Relaxed structures: amorphous Si18Te82

A learned potential made each cell by melting and quenching, and set its density. DFT then relaxed only the atoms.

A cell of the glass (Si14Te65), relaxed in r2SCAN-D3:
79
Lattice="14.2625 0 0 0 14.2625 0 0 0 14.2625" pbc="T T T"
Te 11.046 2.349 0.045
Te 1.556 3.47 0.022
Te 8.912 12.676 0.037
Si 11.445 12.934 0.078
Te 10.97 6.909 0.613
Si 3.386 5.053 0.711
Te 6.822 6.435 1.021
Si 10.883 9.422 1.023
Te 0.644 8.046 1.495
Te 7.297 1.472 1.764
Si 1.949 10.249 1.877
Te 4.541 1.131 2.24
Si 0.228 13.661 2.168
Te 11.979 14.02 2.307
Te 4.581 12.652 2.451
Si 10.437 6.233 2.997
Te 8.403 4.697 3.063
Te 1.246 1.459 3.218
Te 3.29 5.189 3.232
Te 3.858 9.332 3.273
Si 2.18 7.446 3.417
Te 11.441 10.004 3.406
Te 0.676 11.632 3.57
Te 12.32 4.692 3.679
Te 8.196 13.993 3.725
Te 7.665 9.022 3.771
Si 9.992 8.162 4.287
Te 5.049 2.284 5.234
Te 0.624 7.361 5.382
Si 6.636 0.361 5.625
Te 11.6 1.378 5.553
Te 6.073 7.709 5.562
Te 1.314 0.263 5.729
Si 11.204 3.874 5.802
Te 8.786 4.65 5.847
Te 5.203 12.543 6.072
Te 9.094 11.545 6.221
Te 10.596 7.731 6.67
Te 1.243 2.795 6.815
Te 2.551 6.356 7.068
Te 12.477 9.765 7.073
Si 6.946 11.347 7.516
Te 8.007 0.923 7.664
Te 5.187 3.785 7.919
Te 12.156 4.746 7.991
Te 12.115 0.594 8.141
Te 6.241 8.988 8.138
Te 0.789 12.006 8.175
Te 3.155 10.52 8.281
Si 13.517 2.652 8.367
Te 10.652 11.304 8.511
Te 3.825 0.064 8.74
Si 5.898 1.572 8.941
Te 2.219 8.09 9.171
Te 8.625 5.593 9.662
Te 7.362 12.386 9.772
Te 5.931 5.679 10.177
Te 11.985 8.059 10.606
Te 9.223 1.959 10.681
Te 0.914 5.241 10.676
Te 14.218 2.653 10.769
Te 14.021 11.656 10.775
Te 9.299 7.996 10.995
Te 6.209 10.277 11.203
Te 3.513 0.006 11.448
Te 6.568 1.455 11.392
Te 1.714 10.161 12.016
Te 3.519 2.661 12.298
Te 9.906 4.011 12.301
Te 13.42 6.424 12.365
Te 12.204 0.424 12.658
Te 5.858 7.412 12.742
Te 3.2 7.313 13.731
Te 8.767 9.935 14.034
Te 12.682 10.739 14.034
Si 2.47 11.438 14.125
Te 4.981 11.742 14.057
Te 1.165 13.595 14.084
Te 5.625 4.055 14.253

A cell of the glass (Si15Te67), relaxed in r2SCAN-D3:
82
Lattice="14.4314 0 0 0 14.4314 0 0 0 14.4314" pbc="T T T"
Te 9.093 4.865 0.077
Si 13.491 11.525 0.051
Te 7.299 11.335 0.23
Te 11.031 10.922 0.274
Te 7.554 8.619 0.923
Te 14.272 3.231 1.146
Te 6.422 5.498 1.077
Te 3.046 14.043 1.238
Te 2.516 9.885 1.445
Te 2.731 5.697 1.509
Te 12.285 7.138 1.536
Te 9.679 0.199 1.778
Te 6.178 2.936 2.108
Te 11.974 4.485 2.053
Te 0.156 11.055 2.324
Te 5.419 14.113 2.618
Si 1.256 4.265 2.977
Te 1.482 0.152 3.437
Te 3.786 7.256 3.538
Te 13.917 7.87 3.748
Te 8.253 2.605 3.918
Te 10.619 13.098 3.916
Te 9.049 6.574 4.091
Te 8.301 11.602 4.182
Te 2.582 2.544 4.294
Te 4.589 10.393 4.344
Te 12.716 1.942 4.418
Te 14.39 5.4 4.801
Te 10.281 9.064 5.04
Te 4.967 5.25 5.095
Te 4.489 12.969 5.096
Si 7.223 6.204 5.768
Te 7.153 13.654 5.762
Te 10.929 3.418 6.007
Te 2.091 9.15 6.115
Te 13.684 0.003 6.186
Te 6.861 2.479 6.309
Te 12.058 11.165 6.393
Te 6.6 8.33 6.928
Si 9.021 8.862 7.26
Te 8.085 4.665 7.616
Te 14.249 8.393 7.71
Te 10.019 0.204 7.891
Te 2.882 0.963 7.914
Te 1.941 5.075 8.022
Si 12.425 0.935 8.183
Te 12.606 3.443 8.199
Si 10.762 12.228 8.233
Si 2.675 10.204 8.322
Te 10.339 7.069 8.508
Te 8.574 11.009 8.457
Te 4.712 11.715 8.465
Te 0.857 11.881 8.843
Te 4.474 4.638 8.961
Si 2.898 13.287 9.307
Si 1.17 7.077 9.354
Si 4.19 2.258 9.627
Te 6.569 1.501 9.988
Te 3.117 8.493 10.128
Te 13.361 0.096 10.36
Te 11.358 8.777 10.481
Te 11.809 12.182 10.578
Te 9.939 3.737 10.83
Te 14.025 6.482 11.261
Si 3.102 1.74 11.616
Te 6.691 6.631 11.573
Te 0.749 2.605 11.745
Te 3.173 13.676 11.799
Te 7.638 10.547 11.994
Si 7.995 4.539 12.237
Te 9.478 14.031 12.183
Si 6.632 2.611 12.281
Te 1.778 5.142 12.301
Te 0.366 10.522 12.568
Te 10.506 7.372 12.711
Si 8.114 8.25 12.893
Te 11.537 3.694 13.094
Te 4.36 3.017 13.378
Te 7.544 0.866 13.864
Te 1.21 8.321 14.013
Te 13.265 14.005 14.062
Si 10.792 13.403 14.27

A cell of the glass (Si14Te65), relaxed in r2SCAN-D3:
79
Lattice="14.2625 0 0 0 14.2625 0 0 0 14.2625" pbc="T T T"
Te 12.394 4.554 0.026
Te 0.578 5.87 0.148
Si 11.986 9.389 0.196
Te 8.038 2.004 0.733
Te 11.036 11.682 0.749
Te 1.212 1.7 0.77
Te 8.662 6.243 0.825
Te 3.61 11.698 1.115
Te 4.689 5.732 1.215
Te 3.879 1.806 1.586
Si 11.032 5.957 1.642
Te 12.18 8.077 2.351
Te 5.314 9.872 2.423
Te 3.43 7.838 2.499
Te 13.932 11.548 2.635
Te 12.056 0.728 2.908
Te 8.055 7.556 3.168
Si 2.122 11.859 3.151
Te 8.172 12.281 3.44
Te 1.023 4.067 3.516
Si 4.998 4.77 3.516
Si 3.385 3.111 3.698
Te 7.132 3.488 3.832
Te 10.936 4.735 3.88
Si 13.691 13.542 4.162
Te 5.889 13.622 4.297
Te 1.897 14.117 4.278
Si 8.557 5.48 4.46
Te 2.962 10.174 4.855
Te 10.295 1.263 4.969
Te 4.347 6.358 5.337
Si 9.432 13.197 5.452
Te 0.028 7.259 5.737
Te 11.139 11.388 5.925
Te 3.759 2.096 5.995
Te 14.227 3.585 6.036
Te 0.481 9.899 6.214
Te 6.865 10.021 6.354
Si 6.128 12.477 6.547
Te 11.152 6.89 6.57
Te 13.135 13.145 6.579
Te 8.424 6.024 6.89
Te 5.062 4.321 7.14
Si 8.045 13.539 7.341
Te 7.73 1.768 7.427
Te 1.003 5.492 7.728
Te 4.028 12.834 7.874
Te 3.777 8.283 8.258
Te 10.753 2.701 8.399
Si 5.934 9.521 8.646
Te 11.174 8.4 8.84
Te 2.585 2.492 9.24
Te 9.081 12.323 9.291
Te 0.075 10.883 9.468
Te 0.332 0.978 9.684
Si 5.154 11.476 9.675
Te 12.999 3.245 10.031
Te 7.604 8.234 10.017
Te 7.187 2.208 10.268
Te 0.533 7.985 10.337
Si 9.607 2.842 10.64
Si 3.002 8.535 10.62
Te 11.686 6.508 10.829
Te 6.941 12.578 11.038
Te 3.416 10.927 11.416
Te 1.117 5.44 11.746
Te 9.256 5.124 11.771
Te 13.201 11.611 11.839
Te 3.469 2.787 11.888
Te 11.135 1.419 12.134
Te 4.043 6.805 12.149
Te 4.024 0.169 12.323
Te 6.356 8.376 12.476
Te 10.311 8.737 12.652
Te 6.907 3.526 12.987
Te 9.112 0.01 13.488
Te 0.053 9.743 13.526
Te 1.57 13.673 13.639
Te 8.653 10.566 14.139

A cell of the glass (Si15Te67), relaxed in r2SCAN-D3:
82
Lattice="14.4314 0 0 0 14.4314 0 0 0 14.4314" pbc="T T T"
Te 13.684 3.128 0.201
Si 6.756 7.636 0.174
Te 10.508 8.928 0.211
Te 2.053 2.838 0.34
Si 7.391 11.223 0.278
Te 5.966 13.266 0.448
Te 9.708 11.388 1.278
Te 8.043 5.841 1.378
Te 6.098 9.526 1.68
Te 2.072 13.931 1.712
Si 0.891 8.152 1.767
Te 13.306 11.319 1.918
Te 9.896 0.058 2.076
Te 13.109 6.977 2.276
Te 3.021 11.46 2.427
Te 2.956 6.988 2.516
Te 13.761 4.349 2.684
Si 0.866 10.198 2.844
Te 9.883 2.735 3.201
Te 3.56 3.186 3.67
Te 6.354 2.855 3.761
Te 6.713 5.684 3.762
Te 5.655 14.197 3.843
Te 0.797 0.182 4.063
Te 7.141 11.723 4.331
Te 11.896 1.805 4.948
Si 2.457 7.721 4.892
Te 8.564 9.149 5.036
Te 11.27 9.543 5.011
Te 9.875 5.495 5.05
Te 11.246 12.41 5.12
Si 2.674 1.398 5.224
Te 0.678 9.518 5.27
Te 4.667 8.595 5.746
Te 12.66 5.628 5.885
Si 4.448 0.082 5.99
Te 1.935 5.596 6.128
Te 8.772 12.869 6.212
Te 8.772 3.593 6.805
Te 3.828 12.21 6.769
Te 1.297 2.232 7.121
Si 11.026 2.567 7.229
Te 14.125 12.668 7.421
Te 5.693 1.629 7.537
Te 7.85 6.911 7.667
Te 11.505 8.442 7.904
Te 7.26 9.642 8.033
Si 4.229 7.717 8.111
Te 12.405 4.381 8.35
Te 1.806 7.091 8.447
Te 10.712 0.44 8.575
Te 5.586 5.64 8.587
Te 2.129 12.947 8.791
Te 3.387 2.203 9.036
Te 10.284 10.601 9.003
Te 5.056 9.374 9.82
Te 12.954 11.927 9.791
Te 14.348 9.62 10.598
Te 0.836 3.154 10.777
Si 11.205 1.155 10.943
Te 6.964 0.178 11.016
Te 11.55 8.188 10.979
Te 4.67 13.047 10.978
Te 9.684 3.103 11.279
Te 9.027 6.784 11.5
Te 13.58 1.076 11.748
Te 4.766 3.376 11.721
Te 0.802 6.774 12.326
Te 7.58 10.607 12.291
Si 2.593 2.26 12.389
Te 12.58 6.039 12.495
Te 10.765 13.657 12.534
Te 2.782 14.181 12.657
Si 8.465 8.462 13.239
Te 3.437 9.336 13.182
Te 4.702 6.86 13.304
Si 7.177 0.555 13.507
Te 14.115 10.725 13.482
Si 1.108 8.693 13.943
Te 10.164 3.181 14.03
Si 9.462 0.748 14.153
Te 5.872 2.647 14.216

A cell of the glass (Si14Te65), relaxed in r2SCAN-D3:
79
Lattice="14.2625 0 0 0 14.2625 0 0 0 14.2625" pbc="T T T"
Si 9.186 7.232 0.015
Te 8.273 11.478 0.114
Te 7.948 1.393 0.181
Te 6.65 7.486 0.164
Te 3.371 1.563 0.662
Te 11.226 0.229 1.011
Te 1.866 9.932 1.104
Si 12.583 2.356 1.316
Si 1.462 3.095 1.264
Te 13.545 8.666 1.388
Te 2.144 5.493 1.692
Te 10.315 8.501 1.919
Te 13.001 12.594 1.907
Te 11.148 4.282 2.085
Si 6.817 0.627 2.329
Te 6.216 12.437 2.325
Te 6.134 4.366 2.372
Si 5.005 2.105 2.5
Te 0.007 2.267 3.192
Te 6.62 7.914 3.272
Te 3.608 12.636 3.406
Te 3.532 9.929 3.573
Te 9.068 6.804 3.778
Te 8.473 1.368 4.105
Te 9.502 11.489 4.294
Te 12.109 12.507 4.53
Te 4.068 2.233 4.838
Si 5.261 4.496 4.756
Te 13.062 9.267 5.112
Te 3.592 6.328 5.259
Te 13.964 6.64 5.311
Te 6.187 9.93 5.503
Te 0.897 13.698 5.737
Te 8.345 13.471 5.81
Te 11.633 5.304 5.924
Te 7.472 4.533 6.019
Te 0.756 3.331 6.834
Te 10.948 1.808 7.172
Te 4.36 8.423 7.152
Te 5.78 12.168 7.374
Si 12.055 9.479 7.462
Te 1.629 11.676 7.455
Si 12.624 3.664 7.584
Si 1.184 1.005 7.711
Te 9.681 8.624 7.665
Te 11.826 11.953 8.036
Te 1.317 7.129 8.243
Te 6.911 5.732 8.469
Te 3.558 0.714 8.552
Te 3.799 3.484 8.715
Te 7.417 1.517 8.797
Si 14.104 12.278 9.133
Si 9.687 2.567 9.25
Te 4.521 10.665 9.313
Te 8.932 10.818 9.315
Te 13.286 8.29 9.355
Te 9.868 5.098 9.473
Te 13.872 0.491 9.608
Si 6.159 3.556 9.592
Te 12.607 4.409 9.985
Te 3.281 6.879 10.302
Te 6.855 9.775 10.746
Te 0.405 10.936 11.195
Te 10.736 1.806 11.431
Te 9.797 13.497 11.366
Te 5.773 13.615 11.534
Te 6.698 6.549 11.717
Te 2.147 4.787 11.763
Te 6.48 3.755 12.059
Te 9.901 8.411 12.126
Te 1.626 13.08 12.585
Si 7.84 13.564 12.981
Te 2.907 8.461 13.19
Te 4.077 12.103 13.2
Te 13.423 7.075 13.417
Te 10.802 10.623 13.479
Te 14.135 2.768 13.587
Si 1.561 6.353 13.657
Te 9.785 4.782 13.979

A cell of the glass (Si14Te64), relaxed in r2SCAN-D3:
78
Lattice="14.1984 0 0 0 14.1984 0 0 0 14.1984" pbc="T T T"
Si 12.715 5.355 0.077
Te 0.926 9.543 0.149
Te 11.688 12.886 0.095
Te 10.832 3.689 0.345
Te 0.278 1.713 0.707
Te 3.071 4.793 1.013
Si 13.104 8.337 1.093
Te 7.246 4.584 1.527
Si 12.237 2.213 1.785
Te 8.389 9.746 1.79
Si 11.299 0.088 2.162
Te 13.816 6.205 2.216
Te 5.166 12.175 2.261
Te 8.765 0.21 2.521
Si 4.976 4.129 2.545
Si 1.745 10.092 2.473
Te 2.457 12.534 2.463
Te 11.879 9.889 2.609
Te 4.165 1.737 2.826
Te 3.53 8.407 3.119
Te 12.7 3.367 3.959
Te 8.256 5.356 3.966
Te 8.544 12.211 4.091
Te 14.133 9.683 4.23
Te 12.554 13.413 4.163
Te 7.642 8.244 4.319
Te 5.033 5.151 4.819
Te 2.347 4.144 4.862
Te 4.971 0.801 5.297
Si 12.104 1.385 5.399
Te 5.169 10.976 5.582
Te 10 9.054 5.659
Te 3.214 8.946 5.798
Te 9.64 1.635 6.107
Te 2.247 1.033 6.283
Te 1.162 6.14 6.321
Te 10.747 5.33 6.44
Te 1.733 12.411 6.432
Te 9.407 13.212 6.705
Te 6.955 7.105 7.236
Te 13.552 1.725 7.365
Si 9.408 7.3 7.383
Te 12.796 8.3 7.893
Te 5.863 3.052 7.993
Te 4.88 12.241 8.016
Te 13.726 12.46 8.129
Te 3.307 6.087 8.244
Te 11.704 4.034 8.756
Te 7.46 11.539 8.834
Si 13.924 10.187 9.206
Si 10.694 7.819 9.287
Te 3.548 3.524 9.4
Te 7.553 4.696 9.374
Te 2.216 9.649 9.461
Te 6.847 9.167 10.222
Si 2.254 7.247 10.342
Te 10.741 13.791 10.268
Te 1.617 0.775 10.596
Te 14.185 6.263 10.647
Te 10.117 9.874 10.615
Te 8.017 0.562 10.677
Te 10.557 5.747 10.708
Te 4.428 0.661 10.821
Te 12.391 1.541 11.207
Te 12.762 10.384 11.413
Te 8.157 3.033 11.639
Te 3.979 7.324 12.204
Te 1.007 12.911 12.329
Te 4.133 11.079 12.549
Te 0.25 4.339 12.637
Si 6.478 10.107 12.559
Te 4.544 4.679 12.898
Si 13.368 0.201 13.21
Te 7.776 12.111 13.377
Te 11.581 7.452 13.505
Te 4.629 0.939 13.587
Si 5.356 12.726 14.017
Te 6.974 8.182 14.132
